Relaxed structures: amorphous Si64Al20Ti16 oxide

A learned potential made each cell by melting and quenching, and DFT then relaxed it at 0 K.

A cell of the glass, with its volume free (Al8O66Si22Ti5), relaxed in r2SCAN+rVV10:
101
Lattice="10.8642 0 0 0 10.8642 0 0 0 10.8642" pbc="T T T"
O 4.36 6.151 0.044
O 4.752 1.871 0.108
Si 6.377 1.913 0.053
O 9.175 6.901 0.091
O 0.758 5.812 0.266
O 2.394 3.312 0.367
Al 1.614 10.712 0.499
O 6.797 5.803 0.655
Si 7.692 10.092 0.706
O 7.251 8.568 0.791
Si 7.803 7.039 0.913
O 3.161 10.101 1.175
O 7.339 2.258 1.284
Si 5.268 5.627 1.26
Si 1.342 6.421 1.693
O 0.593 0.164 1.824
O 5.16 4.096 1.796
O 2.396 7.686 1.81
Si 1.899 3.577 1.875
O 0.364 3.135 2.126
O 7.759 10.727 2.208
O 2.144 5.121 2.28
O 0.007 6.87 2.421
Si 3.147 9 2.378
O 8.114 6.866 2.479
O 5.184 6.5 2.639
Si 7.686 1.42 2.653
O 2.743 2.582 2.831
O 9.238 4.549 2.769
O 4.625 8.918 3.005
O 9.109 1.913 3.17
Si 10.044 3.232 3.212
Al 0.601 10.306 3.335
Al 5.815 3.65 3.351
Si 8.253 5.616 3.474
O 6.425 1.913 3.566
O 2.33 9.709 3.653
Si 5.282 7.629 3.793
O 6.976 4.79 3.968
Al 10.629 7.163 4.08
O 10.703 8.918 4.173
Si 3.141 2.558 4.377
O 6.701 8.021 4.382
O 4.628 3.151 4.541
O 0.156 0.404 4.742
O 9.029 6.457 4.709
O 3.468 1.032 4.82
O 10.45 3.427 4.761
O 1.167 6.401 4.765
O 4.264 7.247 5.029
Al 3.008 10.245 5.303
Ti 5.476 1.262 5.407
O 2.073 3.176 5.372
O 7.122 0.44 5.458
Al 7.791 7.499 5.655
Ti 10.759 9.908 5.831
O 8.698 9.101 5.85
Si 0.617 3.435 5.995
O 4.642 10.234 6.023
O 1.631 9.832 6.313
Si 1.172 6.317 6.354
O 4.057 4.634 6.49
O 6.426 6.563 6.499
Si 7.91 10.367 6.505
Ti 4.314 6.539 6.71
O 0.059 7.537 6.696
O 0.59 4.843 6.781
O 9.329 0.331 6.902
O 5.559 2.25 6.855
O 0.293 2.254 7.06
O 2.522 6.655 7.129
O 8.49 7.014 7.378
Al 5.178 9.63 7.609
O 6.918 9.884 7.654
Ti 4.837 3.802 7.775
Si 10.032 1.466 7.878
Si 7.021 6.242 8.018
Si 9.917 7.47 7.972
O 4.613 7.987 7.984
O 7.693 4.743 8.165
O 8.927 2.472 8.414
O 5.301 5.539 8.408
O 9.848 8.965 8.572
O 4.485 10.755 8.765
O 3.608 3.06 8.908
O 10.526 6.326 8.899
O 10.644 0.581 9.067
Si 8.259 3.685 9.223
O 6.831 7.202 9.298
Al 5.069 7.184 9.628
Si 10.299 9.992 9.745
O 6.875 2.939 9.779
O 9.359 4.357 10.231
O 2.556 0.897 10.295
Si 3.275 2.345 10.307
Si 10.189 5.789 10.383
O 0.772 9.505 10.441
O 4.834 8.776 10.479
Ti 4.487 10.448 10.475
O 9.037 10.283 10.73
O 6.513 0.205 10.81

A cell of the glass, with its volume free (Al8O66Si22Ti5), relaxed in r2SCAN+rVV10:
101
Lattice="11.2287 0 0 0 11.2287 0 0 0 11.2287" pbc="T T T"
Si 4.913 0.321 0.029
O 10.877 11.02 0.026
Si 9.024 6.485 0.165
O 7.435 6.779 0.166
O 6.501 0.532 0.339
O 1.893 1.09 0.321
O 5.084 5.53 0.278
O 9.115 4.858 0.448
O 1.867 9.603 0.521
O 8.912 2.157 0.81
Si 6.23 6.282 1.098
O 9.875 7.296 1.238
Ti 9.905 0.703 1.253
O 4.19 0.596 1.427
Ti 8.383 3.704 1.557
O 1.509 7.468 1.572
Si 7.051 0.084 1.806
O 5.701 7.608 1.822
O 8.586 10.814 1.78
O 6.887 5.082 2.114
Al 1.779 9.127 2.305
Al 11.158 7.147 2.368
O 6.11 10.164 2.451
O 11.011 1.116 2.603
O 6.976 1.483 2.688
Si 3.425 0.574 2.854
O 2.353 1.808 2.895
Si 5.996 8.652 3.047
O 2.676 10.387 3.049
O 9.243 3.83 3.079
O 11.012 5.77 3.33
O 0.31 8.711 3.305
Si 0.887 1.846 3.552
O 7.325 8.28 3.82
O 0.465 3.348 3.883
Al 6.488 5.139 3.869
O 4.956 5.838 3.881
O 4.525 1.02 3.992
Si 10.505 4.427 3.98
O 4.706 8.486 4.018
Ti 6.158 1.747 4.273
O 6.686 3.519 4.593
O 2.77 6.912 4.769
Si 4.38 7.054 4.767
O 0.944 1.018 4.939
O 9.78 7.689 4.907
Si 10.987 8.711 4.899
O 7.594 5.921 5.062
Al 8.083 7.698 5.246
O 10.532 10.198 5.3
O 7.046 0.757 5.458
O 9.808 4.446 5.476
Si 10.988 0.408 5.83
O 9.649 1.316 5.768
O 0.859 5.581 5.943
O 0.97 8.303 5.867
Si 1.795 6.908 6.068
Ti 7.832 4.43 6.184
O 4.998 7.017 6.249
Si 8.234 1.05 6.532
O 7.847 8.531 6.748
O 6.239 4.654 7.045
Ti 10.702 5.309 7.081
O 7.887 2.494 7.209
O 0.328 0.396 7.337
O 2.553 6.871 7.47
O 8.363 11.062 7.552
O 8.791 4.805 7.708
O 10.627 6.99 7.655
O 2.954 0.993 7.754
Al 4.233 6.987 7.799
O 4.871 2.673 8.008
Si 8.198 9.485 7.985
O 5.246 11.092 8.224
Si 1.492 0.729 8.363
Si 5.612 4.068 8.411
Si 4.382 1.206 8.498
O 0.195 4.402 8.459
Al 8.31 3.386 8.717
O 4.673 8.384 8.671
O 9.599 9.115 8.721
O 4.576 5.333 8.908
Si 10.423 7.768 9.07
O 7.036 9.45 9.126
Si 5.437 9.69 9.12
O 1.154 2.126 9.195
O 9.685 2.665 9.421
O 1.592 10.765 9.441
O 6.788 3.772 9.48
Si 11.154 3.261 9.565
O 9.492 6.722 9.89
O 0.514 8.042 9.914
O 4.291 1.343 10.136
Si 3.84 5.361 10.489
O 2.924 6.66 10.506
O 4.82 10.068 10.604
O 3.21 3.906 10.697
Al 2.007 2.69 10.903
O 0.474 3.543 11.047
Si 1.255 10.95 11.015
Al 1.757 7.811 11.054

A cell of the glass, with its volume free (Al8O66Si22Ti5), relaxed in r2SCAN+rVV10:
101
Lattice="11.1983 0 0 0 11.1983 0 0 0 11.1983" pbc="T T T"
O 8.457 9.392 0.03
Si 5.194 4.106 0.117
O 6.573 4.956 0.185
Si 5.289 10.96 0.213
Al 11.133 1.133 0.335
Si 4.986 8.086 0.485
Al 2.528 1.569 0.603
O 0.05 6.991 0.606
O 9.646 0.425 0.757
O 8.809 6.077 0.793
O 6.345 7.402 1.005
Si 0.69 8.362 1.057
Si 7.256 6.007 1.205
Si 9.291 10.103 1.203
O 10.702 9.374 1.502
O 4.532 4.196 1.604
O 4.045 8.71 1.644
O 5.746 10.823 1.733
O 1.006 1.456 1.77
O 3.656 1.77 1.911
O 1.595 7.958 2.363
O 8.339 10.007 2.551
O 2.114 10.478 2.553
Si 4.398 2.958 2.659
Si 2.784 8.993 2.672
O 7.037 5.71 2.769
Si 1.227 0.53 3.115
Ti 6.64 9.979 3.1
O 5.868 2.515 3.217
O 10.881 0.292 3.639
O 8.37 1.571 3.69
O 10.622 2.881 3.661
O 4.198 6.124 3.721
Al 5.903 6.509 3.773
O 5.992 8.331 3.788
O 3.506 3.497 3.966
O 1.09 4.977 4.001
O 6.304 0.092 4.244
Si 9.913 1.507 4.185
Si 6.824 1.638 4.194
O 3.291 8.797 4.166
O 2.106 1.188 4.311
Ti 2.795 5.447 4.575
Si 0.083 3.918 4.713
Ti 2.694 2.525 5.385
O 10.033 4.571 5.524
O 6.244 6.554 5.568
Al 5.824 8.336 5.614
O 6.727 2.208 5.693
O 2.264 6.857 5.737
Si 2.923 8.374 5.69
O 9.946 1.493 5.803
O 0.972 3.102 5.825
O 7.121 9.328 5.968
O 2.926 4.525 6.239
O 1.821 9.402 6.205
O 4.125 2.006 6.373
O 4.334 8.424 6.44
O 9.385 10.326 6.593
Si 5.617 2.474 6.853
Si 10.172 0.44 7.01
O 5.648 4.116 7.013
Si 9.822 4.841 7.098
Si 8.26 9.277 7.08
Ti 6.537 5.631 7.163
O 8.961 7.842 7.176
O 0.518 0.102 7.325
O 8.286 5.264 7.356
O 11.048 5.942 7.444
Ti 1.832 5.355 7.496
Si 1.265 9.873 7.653
O 10.038 3.574 8.072
O 6.04 1.794 8.211
Al 10.322 7.49 8.175
O 0.267 8.762 8.246
O 9.519 1.03 8.378
O 2.964 6.338 8.462
O 5.653 6.457 8.54
O 7.593 9.688 8.484
O 2.495 10.128 8.651
O 1.405 4.137 8.769
Si 9.547 2.455 9.119
Si 4.29 6.196 9.402
O 9.725 6.833 9.647
Al 6.631 1.955 9.803
O 8.189 2.698 9.886
O 4.298 4.749 10.115
Al 7.282 9.86 10.101
O 10.848 2.396 10.206
Si 0.805 3.703 10.232
Al 2.319 10.353 10.325
O 6.551 0.295 10.485
O 4.146 7.256 10.619
O 1.368 0.534 10.756
O 10.936 4.767 10.795
O 5.57 9.386 10.799
O 5.484 2.586 10.933
Si 10.124 6.17 11.028
O 3.752 0.108 11.06
O 1.982 3.119 11.127
O 1.692 9.016 11.193
